Relaxed structures: I4/mmm Rb2HgO2(001) on Cc Ga2Se3(010)

8 cells of Rb2HgO2(001) on 3 of Ga2Se3(010), with [100] along [101]; the film is strained by −0.5% and −4.9% in the plane and +1.7% along its normal. The learned potential PET-MAD placed the film on the substrate, for up to three pairs of terminations. DFT then relaxed up to 6 Å on each side of the interface, with the rest of the substrate held and the rest of the film rigid, and the same atoms of each slab alone.

The interface (48 Ga, 24 Hg, 48 O, 48 Rb and 72 Se atoms), relaxed in r2SCAN+rVV10:
240
Lattice="4.5158 6.3271 0 -15.4574 6.3271 0 0 0 57.6" pbc="T T F"
Se -11.115 5.337 6.705
Se -4.457 5.337 6.705
Se 2.2 5.337 6.705
Se 0.116 2.292 6.857
Se -8.683 8.619 6.857
Se -2.026 8.619 6.857
Ga -9.167 6.401 7.312
Ga -2.509 6.401 7.312
Ga 4.149 6.401 7.312
Se -3.367 2.235 8.69
Se -12.166 8.562 8.69
Se -5.508 8.562 8.69
Ga -1.055 2.98 8.793
Ga -12.035 6.078 8.773
Ga -5.377 6.078 8.773
Ga 1.281 6.078 8.773
Ga -9.855 9.307 8.793
Ga -3.197 9.307 8.793
Se -7.743 5.409 8.978
Se -1.085 5.409 8.978
Se -9.884 11.736 8.978
Ga -4.388 3.164 10.716
Ga -13.187 9.491 10.716
Ga -6.529 9.491 10.716
Se 0.042 2.112 10.806
Se -10.97 5.493 10.789
Se -4.313 5.493 10.789
Se 2.345 5.493 10.789
Se -8.757 8.439 10.806
Se -2.1 8.439 10.806
Se -3.293 2.11 12.65
Se -12.092 8.437 12.65
Se -5.434 8.437 12.65
Ga -1.078 3.166 12.714
Se -7.607 5.497 12.67
Se -0.95 5.497 12.67
Ga -9.878 9.492 12.714
Ga -3.22 9.492 12.714
Se -9.749 11.824 12.67
Se -11.105 5.426 14.532
Se -4.448 5.426 14.532
Se 2.21 5.426 14.532
Ga -8.762 6.134 14.607
Ga -2.104 6.135 14.607
Ga -10.904 12.462 14.607
Ga -4.362 2.971 14.679
Ga -13.162 9.298 14.679
Ga -6.504 9.298 14.679
Se -0.048 2.263 14.754
Se -8.847 8.59 14.754
Se -2.19 8.59 14.754
Se -3.208 2.333 16.616
Se -7.692 5.274 16.636
Se -1.035 5.274 16.636
Ga -12.135 6.329 16.572
Ga -5.478 6.329 16.572
Ga 1.18 6.329 16.572
Se -12.007 8.66 16.616
Se -5.35 8.66 16.616
Se -9.834 11.601 16.636
Se 0.121 2.333 18.502
Se -11.021 5.274 18.482
Se -4.364 5.274 18.482
Se 2.294 5.274 18.482
Ga -8.807 6.329 18.547
Ga -2.149 6.329 18.547
Ga 4.509 6.329 18.547
Se -8.678 8.66 18.502
Se -2.021 8.66 18.502
Se -3.377 2.263 20.364
Ga -1.033 2.971 20.439
Se -12.176 8.59 20.364
Se -5.518 8.59 20.364
Ga -9.833 9.298 20.439
Ga -3.175 9.298 20.439
Ga -12.091 6.135 20.512
Ga -5.433 6.134 20.512
Ga 1.224 6.134 20.512
Se -7.776 5.426 20.587
Se -1.119 5.426 20.587
Se -9.918 11.753 20.587
Ga -4.407 3.165 22.404
Ga 2.251 3.166 22.404
Se -10.936 5.497 22.449
Se -4.279 5.497 22.449
Se 2.379 5.497 22.449
Ga -6.549 9.492 22.404
Se 0.036 2.11 22.469
Se -8.763 8.437 22.469
Se -2.106 8.437 22.469
Se -3.297 2.115 24.329
Se -7.626 5.495 24.328
Se -0.986 5.494 24.338
Se -12.086 8.428 24.318
Se -5.428 8.427 24.318
Se -9.772 11.817 24.322
Ga -7.725 3.167 24.387
Ga -1.061 3.159 24.405
Ga -9.858 9.486 24.4
Se -11.055 5.408 26.126
Se 2.26 5.398 26.136
Se -4.445 5.441 26.175
Ga -4.408 2.998 26.329
Ga -8.685 6.07 26.346
Ga -2.067 6.094 26.338
Ga -13.178 9.285 26.338
Ga -6.515 9.3 26.331
Ga -10.826 12.408 26.338
Se -0.042 2.233 26.447
Se -8.831 8.554 26.43
Se -2.206 8.575 26.432
Ga -12.441 6.35 27.824
Ga -5.866 6.423 27.837
Ga 0.821 6.388 27.753
Se -3.257 2.281 28.273
Se -12.001 8.581 28.278
Se -5.421 8.642 28.341
Se -1.154 5.392 28.425
Se -9.896 11.619 28.391
Se -7.819 5.363 28.466
Rb -8.096 7.964 31.222
Rb -2.515 8.723 31.181
Rb -1.5 3.213 31.35
Rb -10.331 4.768 31.319
Rb -4.775 5.554 31.36
Rb -13.704 7.219 31.397
Rb -11.413 10.343 31.407
Rb 0.715 6.415 31.472
O -1.011 0.465 31.942
O -4.3 2.839 31.945
O 1.253 3.649 31.946
O -7.556 5.167 31.877
O -2.049 5.989 31.942
O -10.866 7.546 31.878
O -5.293 8.328 31.872
O -8.602 10.735 31.886
Hg -7.575 5.167 33.84
Hg -10.876 7.536 33.841
Hg -5.312 8.331 33.835
Hg -8.611 10.72 33.849
Hg -1.003 0.445 33.9
Hg -4.303 2.825 33.903
Hg 1.258 3.619 33.904
Hg -2.05 5.978 33.9
O -7.595 5.173 35.811
O -10.891 7.542 35.812
O -5.336 8.337 35.807
O -8.632 10.707 35.819
O -0.992 0.425 35.867
O -4.296 2.802 35.87
O 1.265 3.59 35.87
O -2.039 5.965 35.868
Rb -1.514 3.197 36.303
Rb -10.371 4.778 36.303
Rb -4.814 5.569 36.303
Rb 0.744 6.36 36.303
Rb -13.671 7.151 36.303
Rb -8.114 7.942 36.303
Rb -2.556 8.733 36.303
Rb -11.413 10.315 36.303
Rb -0.994 0.426 38.648
Rb -4.294 2.799 38.648
Rb 1.264 3.59 38.648
Rb -7.594 5.172 38.648
Rb -2.036 5.963 38.648
Rb -10.894 7.544 38.648
Rb -5.336 8.335 38.648
Rb -8.636 10.708 38.648
O -1.514 3.193 39.118
O -10.372 4.775 39.118
O -4.814 5.566 39.118
O 0.744 6.356 39.118
O -13.672 7.147 39.118
O -8.114 7.938 39.118
O -2.556 8.729 39.118
O -11.414 10.311 39.118
Hg -1.515 3.194 41.103
Hg -10.372 4.776 41.103
Hg -4.815 5.566 41.103
Hg 0.743 6.357 41.103
Hg -13.672 7.148 41.103
Hg -8.114 7.939 41.103
Hg -2.557 8.73 41.103
Hg -11.414 10.312 41.103
O -1.513 3.196 43.087
O -10.371 4.778 43.087
O -4.813 5.569 43.087
O 0.745 6.36 43.087
O -13.671 7.151 43.087
O -8.113 7.941 43.087
O -2.555 8.732 43.087
O -11.413 10.314 43.087
Rb -0.993 0.429 43.555
Rb -4.293 2.801 43.555
Rb 1.265 3.592 43.555
Rb -7.593 5.174 43.555
Rb -2.035 5.965 43.555
Rb -10.893 7.547 43.555
Rb -5.335 8.337 43.555
Rb -8.635 10.71 43.555
Rb -1.515 3.194 45.9
Rb -10.373 4.776 45.9
Rb -4.815 5.567 45.9
Rb 0.743 6.358 45.9
Rb -13.673 7.149 45.9
Rb -8.115 7.94 45.9
Rb -2.557 8.731 45.9
Rb -11.415 10.312 45.9
O -0.993 0.425 46.37
O -4.293 2.797 46.37
O 1.265 3.588 46.37
O -7.593 5.17 46.37
O -2.035 5.961 46.37
O -10.893 7.543 46.37
O -5.335 8.334 46.37
O -8.635 10.706 46.37
Hg -0.991 0.43 48.338
Hg -4.291 2.803 48.338
Hg 1.267 3.594 48.338
Hg -7.591 5.175 48.338
Hg -2.033 5.966 48.338
Hg -10.891 7.548 48.338
Hg -5.333 8.339 48.338
Hg -8.633 10.712 48.338
O -0.985 0.436 50.307
O -4.285 2.809 50.307
O 1.273 3.6 50.307
O -7.585 5.182 50.307
O -2.027 5.973 50.307
O -10.885 7.554 50.307
O -5.327 8.345 50.307
O -8.627 10.718 50.307
Rb -1.509 3.203 50.865
Rb -10.366 4.785 50.865
Rb -4.808 5.576 50.865
Rb 0.749 6.367 50.865
Rb -13.666 7.158 50.865
Rb -8.108 7.949 50.865
Rb -2.551 8.74 50.865
Rb -11.408 10.322 50.865

The strained slab of I4/mmm Rb2HgO2(001) alone (24 Hg, 48 O and 48 Rb atoms), relaxed in r2SCAN+rVV10:
120
Lattice="4.5158 6.3271 0 -15.4574 6.3271 0 0 0 33.6" pbc="T T F"
Rb -1.511 3.202 7.088
Rb -10.368 4.783 7.088
Rb -4.81 5.575 7.087
Rb 0.749 6.364 7.087
Rb -13.668 7.155 7.088
Rb -8.11 7.946 7.087
Rb -2.552 8.737 7.088
Rb -11.41 10.319 7.087
O -0.988 0.434 7.594
O -4.287 2.807 7.593
O 1.27 3.598 7.593
O -7.587 5.18 7.594
O -2.03 5.971 7.594
O -10.888 7.552 7.593
O -5.33 8.343 7.593
O -8.63 10.715 7.593
Hg -0.994 0.427 9.562
Hg -4.294 2.799 9.562
Hg 1.264 3.59 9.561
Hg -7.594 5.172 9.562
Hg -2.036 5.963 9.562
Hg -10.894 7.545 9.562
Hg -5.336 8.336 9.561
Hg -8.636 10.708 9.561
O -1.001 0.419 11.529
O -4.301 2.792 11.529
O 1.257 3.583 11.529
O -7.601 5.165 11.529
O -2.043 5.955 11.529
O -10.901 7.538 11.529
O -5.343 8.328 11.528
O -8.643 10.701 11.529
Rb -1.521 3.188 12.009
Rb -10.379 4.77 12.009
Rb -4.821 5.561 12.009
Rb 0.737 6.352 12.009
Rb -13.679 7.143 12.009
Rb -8.121 7.934 12.009
Rb -2.563 8.725 12.009
Rb -11.421 10.306 12.009
Rb -1.001 0.418 14.354
Rb -4.301 2.791 14.354
Rb 1.257 3.582 14.354
Rb -7.601 5.163 14.354
Rb -2.043 5.954 14.354
Rb -10.901 7.536 14.354
Rb -5.343 8.327 14.354
Rb -8.643 10.699 14.354
O -1.521 3.185 14.824
O -10.379 4.766 14.824
O -4.821 5.557 14.824
O 0.736 6.348 14.824
O -13.679 7.139 14.824
O -8.121 7.93 14.824
O -2.563 8.721 14.824
O -11.421 10.303 14.824
Hg -1.522 3.185 16.809
Hg -10.38 4.767 16.809
Hg -4.822 5.558 16.809
Hg 0.736 6.349 16.809
Hg -13.68 7.14 16.809
Hg -8.122 7.931 16.809
Hg -2.564 8.722 16.809
Hg -11.422 10.303 16.809
O -1.52 3.188 18.794
O -10.378 4.77 18.794
O -4.82 5.561 18.794
O 0.737 6.351 18.794
O -13.678 7.142 18.794
O -8.12 7.933 18.794
O -2.562 8.724 18.794
O -11.42 10.306 18.794
Rb -1 0.42 19.261
Rb -4.3 2.793 19.261
Rb 1.258 3.584 19.261
Rb -7.6 5.166 19.261
Rb -2.042 5.957 19.261
Rb -10.9 7.538 19.261
Rb -5.342 8.329 19.261
Rb -8.642 10.702 19.261
Rb -1.522 3.186 21.606
Rb -10.38 4.768 21.606
Rb -4.822 5.559 21.606
Rb 0.736 6.35 21.606
Rb -13.68 7.14 21.606
Rb -8.122 7.931 21.606
Rb -2.564 8.722 21.606
Rb -11.422 10.304 21.606
O -1 0.416 22.076
O -4.3 2.789 22.076
O 1.257 3.58 22.076
O -7.6 5.162 22.076
O -2.042 5.953 22.076
O -10.9 7.534 22.076
O -5.342 8.325 22.076
O -8.642 10.698 22.076
Hg -0.998 0.422 24.044
Hg -4.298 2.794 24.044
Hg 1.26 3.585 24.044
Hg -7.598 5.167 24.044
Hg -2.04 5.958 24.044
Hg -10.898 7.54 24.044
Hg -5.34 8.331 24.044
Hg -8.64 10.703 24.044
O -0.992 0.428 26.013
O -4.292 2.801 26.013
O 1.266 3.592 26.013
O -7.592 5.173 26.013
O -2.034 5.964 26.013
O -10.892 7.546 26.013
O -5.334 8.337 26.013
O -8.634 10.71 26.013
Rb -1.516 3.195 26.571
Rb -10.373 4.777 26.571
Rb -4.816 5.568 26.571
Rb 0.742 6.359 26.571
Rb -13.673 7.15 26.571
Rb -8.116 7.94 26.571
Rb -2.558 8.731 26.571
Rb -11.415 10.313 26.571
